Relaxed crystal structures

Ba7Al13 (P-3m1), relaxed in r2SCAN:
{"group": "P-3m1", "cell": {"a": 6.039, "c": 17.27}, "sites": [["Ba", "1a", 0, 0, 0], ["Ba", "2c", 0, 0, 0.393], ["Ba", "2d", "1/3", "2/3", 0.1085], ["Ba", "2d", "1/3", "2/3", 0.322], ["Al", "2d", "1/3", "2/3", 0.6534], ["Al", "2d", "1/3", "2/3", 0.9009], ["Al", "3f", 0.5, 0, 0.5], ["Al", "6i", 0.1617, 0.8383, 0.7838]]}

BaAl2 (P63/mmc), relaxed in r2SCAN:
{"group": "P6_3/mmc", "cell": {"a": 6.113, "c": 9.708}, "sites": [["Ba", "4f", "1/3", "2/3", 0.0668], ["Al", "2a", 0, 0, 0], ["Al", "6h", 0.8377, 0.6754, 0.25]]}

Ba5Al9 (R-3m), relaxed in r2SCAN:
{"group": "R-3m", "cell": {"a": 6.066, "c": 36.846}, "sites": [["Ba", "3a", 0, 0, 0], ["Ba", "6c", 0, 0, 0.2824], ["Ba", "6c", 0, 0, 0.1831], ["Al", "3b", 0, 0, 0.5], ["Al", "6c", 0, 0, 0.3797], ["Al", "18h", 0.1632, 0.8368, 0.1012]]}

BaAl2 (I41/amd), relaxed in r2SCAN:
{"group": "I4_1/amd", "origin": 1, "cell": {"a": 4.751, "c": 16.27}, "sites": [["Ba", "4a", 0, 0, 0], ["Al", "8e", 0, 0, 0.4165]]}

Ba3Al8 (Immm), relaxed in PBE:
{"group": "Immm", "cell": {"a": 4.823, "b": 4.607, "c": 27.268}, "sites": [["Ba", "2a", 0, 0, 0], ["Ba", "4j", 0.5, 0, 0.3489], ["Al", "4i", 0, 0, 0.4503], ["Al", "4j", 0.5, 0, 0.0969], ["Al", "4j", 0.5, 0, 0.1961], ["Al", "4i", 0, 0, 0.2494]]}

Ba2Al5 (Cmcm), relaxed in PBE:
{"group": "Cmcm", "cell": {"a": 4.915, "b": 35.138, "c": 4.6}, "sites": [["Ba", "4c", 0, 0.0567, 0.25], ["Ba", "4c", 0, 0.8263, 0.25], ["Al", "4c", 0, 0.481, 0.25], ["Al", "4c", 0, 0.4046, 0.25], ["Al", "4c", 0, 0.6319, 0.25], ["Al", "4c", 0, 0.7087, 0.25], ["Al", "4c", 0, 0.2495, 0.25]]}

Ba5Al12 (Immm), relaxed in PBE:
{"group": "Immm", "cell": {"a": 4.991, "b": 4.585, "c": 42.999}, "sites": [["Ba", "2a", 0, 0, 0], ["Ba", "4j", 0.5, 0, 0.4072], ["Ba", "4i", 0, 0, 0.1875], ["Al", "4i", 0, 0, 0.4689], ["Al", "4j", 0.5, 0, 0.0619], ["Al", "4j", 0.5, 0, 0.1243], ["Al", "4i", 0, 0, 0.3461], ["Al", "4i", 0, 0, 0.2834], ["Al", "4j", 0.5, 0, 0.2508]]}

Ba5Al12 (Immm), relaxed in r2SCAN:
{"group": "Immm", "cell": {"a": 5.033, "b": 4.577, "c": 43.002}, "sites": [["Ba", "2a", 0, 0, 0], ["Ba", "4j", 0.5, 0, 0.4072], ["Ba", "4i", 0, 0, 0.1874], ["Al", "4i", 0, 0, 0.4689], ["Al", "4j", 0.5, 0, 0.0619], ["Al", "4j", 0.5, 0, 0.1242], ["Al", "4i", 0, 0, 0.3461], ["Al", "4i", 0, 0, 0.2833], ["Al", "4j", 0.5, 0, 0.2507]]}

Ba3Al7 (Cmcm), relaxed in r2SCAN:
{"group": "Cmcm", "cell": {"a": 5.071, "b": 50.881, "c": 4.578}, "sites": [["Ba", "4c", 0, 0.0393, 0.25], ["Ba", "4c", 0, 0.8825, 0.25], ["Ba", "4c", 0, 0.1973, 0.25], ["Al", "4c", 0, 0.4869, 0.25], ["Al", "4c", 0, 0.4346, 0.25], ["Al", "4c", 0, 0.5915, 0.25], ["Al", "4c", 0, 0.644, 0.25], ["Al", "4c", 0, 0.331, 0.25], ["Al", "4c", 0, 0.278, 0.25], ["Al", "4c", 0, 0.7505, 0.25]]}

Ba2Al5 (Cmcm), relaxed in r2SCAN:
{"group": "Cmcm", "cell": {"a": 4.954, "b": 35.13, "c": 4.588}, "sites": [["Ba", "4c", 0, 0.057, 0.25], ["Ba", "4c", 0, 0.8266, 0.25], ["Al", "4c", 0, 0.4812, 0.25], ["Al", "4c", 0, 0.4047, 0.25], ["Al", "4c", 0, 0.6322, 0.25], ["Al", "4c", 0, 0.709, 0.25], ["Al", "4c", 0, 0.2495, 0.25]]}

BaAl2 (P4/nmm), relaxed in PBE:
{"group": "P4/nmm", "origin": 2, "cell": {"a": 4.644, "c": 8.165}, "sites": [["Ba", "2c", 0.25, 0.25, 0.6839], ["Al", "2a", 0.75, 0.25, 0], ["Al", "2c", 0.25, 0.25, 0.1868]]}

BaAl2 (Imma), relaxed in PBE:
{"group": "Imma", "cell": {"a": 4.961, "b": 8.374, "c": 7.859}, "sites": [["Ba", "4e", 0, 0.25, 0.5625], ["Al", "8h", 0, 0.0774, 0.1591]]}

Ba3Al8 (Immm), relaxed in r2SCAN:
{"group": "Immm", "cell": {"a": 4.871, "b": 4.587, "c": 27.256}, "sites": [["Ba", "2a", 0, 0, 0], ["Ba", "4j", 0.5, 0, 0.3493], ["Al", "4i", 0, 0, 0.4502], ["Al", "4j", 0.5, 0, 0.097], ["Al", "4j", 0.5, 0, 0.1964], ["Al", "4i", 0, 0, 0.2493]]}
